Relaxed surfaces of FeNiPt2 (P4/mmm)

Miller indices refer to the conventional cell with roughly a = 3.8 Å, c = 3.6 Å. A slab's termination, or an adsorbate's site, needn't be the most stable one. Unless it was free, the lattice is the bulk crystal's, which may come from another functional.

A (111) slab (5 Fe, 5 Ni and 10 Pt atoms, net moment 25.6 μB), relaxed in r2SCAN:
20
Lattice="5.3025 0 0 2.5004 4.6759 0 0 0 22.9481" pbc="T T F"
Pt 6.534 2.331 7.141
Pt 5.136 4.662 7.141
Fe 0.034 0.02 7.156
Ni 3.936 2.358 7.179
Fe 5.313 3.184 9.241
Pt 4.068 0.847 9.311
Ni 1.421 0.851 9.309
Pt 2.665 3.188 9.311
Fe 2.802 1.679 11.474
Pt 5.453 1.679 11.474
Pt 4.052 4.017 11.474
Ni 6.704 4.017 11.474
Pt 2.939 0.17 13.637
Pt 1.536 2.511 13.637
Ni 4.183 2.507 13.639
Fe 0.291 0.174 13.707
Ni 1.668 1 15.769
Pt 4.373 1.028 15.807
Fe 5.571 3.338 15.792
Pt 2.968 3.372 15.807

A (212) slab (18 Fe, 18 Ni and 36 Pt atoms, net moment 92.3 μB), relaxed in r2SCAN:
72
Lattice="5.3025 0 0 -0.3016 16.3019 0 0 0 25.4858" pbc="T T F"
Pt 3.997 1.32 7.245
Ni 1.442 1.294 7.276
Pt -0.176 15.395 7.797
Fe 2.525 15.447 7.817
Fe 0.063 7.219 7.872
Pt 2.592 7.221 7.854
Ni 1.43 5.048 8.419
Pt 4.034 5.012 8.392
Pt 1.22 13.197 8.4
Ni 3.926 13.223 8.432
Fe 2.802 2.811 8.9
Pt 0.183 2.824 8.951
Fe 0.036 10.989 9.001
Pt 2.628 10.965 9.008
Ni 1.4 8.743 9.53
Pt 4.083 8.75 9.501
Ni 4.218 0.551 9.645
Pt 1.562 0.549 9.673
Fe 2.828 6.434 10.222
Fe 0.01 14.576 10.22
Pt 0.154 6.454 10.268
Pt 2.657 14.595 10.287
Pt 1.564 4.177 10.879
Ni 4.222 4.173 10.883
Ni 1.413 12.334 10.871
Pt 4.066 12.338 10.877
Fe 2.802 10.07 11.441
Pt 2.958 1.936 11.508
Fe 0.295 1.952 11.481
Pt 0.153 10.069 11.468
Pt 1.553 7.828 12.114
Ni 4.205 7.837 12.107
Ni 1.409 15.987 12.146
Pt 4.063 15.993 12.129
Fe 0.302 5.572 12.743
Pt 2.953 5.572 12.743
Pt 0.151 13.723 12.743
Fe 2.802 13.723 12.743
Ni 4.196 11.46 13.34
Ni 1.701 3.308 13.378
Pt 4.352 3.316 13.372
Pt 1.541 11.453 13.357
Pt 0.45 1.075 14.018
Fe 3.104 1.074 14.044
Fe 0.309 9.192 14.005
Pt 2.948 9.209 13.978
Ni 1.684 6.972 14.603
Pt 4.342 6.967 14.607
Pt 1.538 15.108 14.609
Ni 4.191 15.112 14.614
Pt 0.45 4.691 15.218
Pt 2.947 12.852 15.199
Fe 3.078 4.711 15.264
Fe 0.292 12.87 15.266
Ni 1.688 10.593 15.841
Pt 4.344 10.596 15.813
Pt 1.823 2.394 15.984
Ni 4.506 2.401 15.955
Fe 0.567 0.155 16.485
Pt 3.278 0.179 16.478
Pt 0.42 8.32 16.535
Fe 3.104 8.333 16.586
Pt 1.872 6.132 17.093
Ni 4.476 6.096 17.067
Ni 1.678 14.223 17.054
Pt 4.384 14.249 17.086
Fe 0.54 3.926 17.614
Pt 3.314 3.923 17.632
Fe 3.079 11.999 17.669
Pt 0.477 12.052 17.689
Pt 1.909 9.824 18.24
Ni 4.464 9.85 18.21

A (110) slab (8 Fe, 8 Ni and 16 Pt atoms, net moment 41.1 μB), relaxed in r2SCAN:
32
Lattice="5.4512 0 0 0 7.2825 0 0 0 25.1225" pbc="T T F"
Fe 0 0 7.353
Ni 2.726 0 7.364
Pt 1.362 1.83 8.477
Pt 4.09 1.83 8.477
Pt 1.362 5.452 8.477
Pt 4.09 5.452 8.477
Ni 0 0 9.846
Fe 2.726 0 9.775
Ni 0 3.641 9.832
Fe 2.726 3.641 9.804
Pt 1.362 1.839 11.212
Pt 4.089 1.839 11.212
Pt 1.362 5.444 11.212
Pt 4.089 5.444 11.212
Ni 2.726 0 12.549
Fe 0 0 12.561
Fe 0 3.641 12.561
Ni 2.726 3.641 12.574
Pt 1.362 1.802 13.91
Pt 4.089 1.802 13.91
Pt 1.362 5.48 13.91
Pt 4.089 5.48 13.91
Ni 0 0 15.291
Fe 2.726 0 15.318
Ni 0 3.641 15.276
Fe 2.726 3.641 15.347
Pt 1.362 1.811 16.645
Pt 4.09 1.811 16.645
Pt 1.362 5.471 16.645
Pt 4.09 5.471 16.645
Fe 0 3.641 17.77
Ni 2.726 3.641 17.759

A (101) slab (8 Fe, 8 Ni and 16 Pt atoms, net moment 40.4 μB), relaxed in r2SCAN:
32
Lattice="5.3025 0 0 0 7.7092 0 0 0 24.8078" pbc="T T F"
Pt 2.725 0 7.253
Fe 5.251 0 7.322
Pt 1.276 1.929 8.472
Ni 3.886 1.881 8.488
Pt 1.276 5.78 8.472
Ni 3.886 5.828 8.488
Fe 2.513 3.855 9.65
Pt 5.127 3.855 9.662
Fe 2.484 0 9.752
Pt 5.168 0 9.86
Ni 1.091 1.945 11.098
Pt 3.748 1.937 11.099
Ni 1.091 5.764 11.098
Pt 3.748 5.772 11.099
Fe 5.04 3.855 12.313
Pt 2.348 0 12.429
Pt 2.351 3.855 12.378
Fe 4.962 0 12.495
Pt 0.951 1.917 13.709
Ni 3.608 1.91 13.709
Pt 0.951 5.792 13.709
Ni 3.608 5.799 13.709
Pt 4.834 3.855 14.948
Pt 4.875 0 15.146
Fe 2.215 3.855 15.056
Fe 2.186 0 15.158
Pt 3.423 1.926 16.336
Ni 0.813 1.973 16.32
Ni 0.813 5.736 16.32
Pt 3.423 5.783 16.336
Fe 4.751 3.855 17.485
Pt 1.975 3.855 17.555
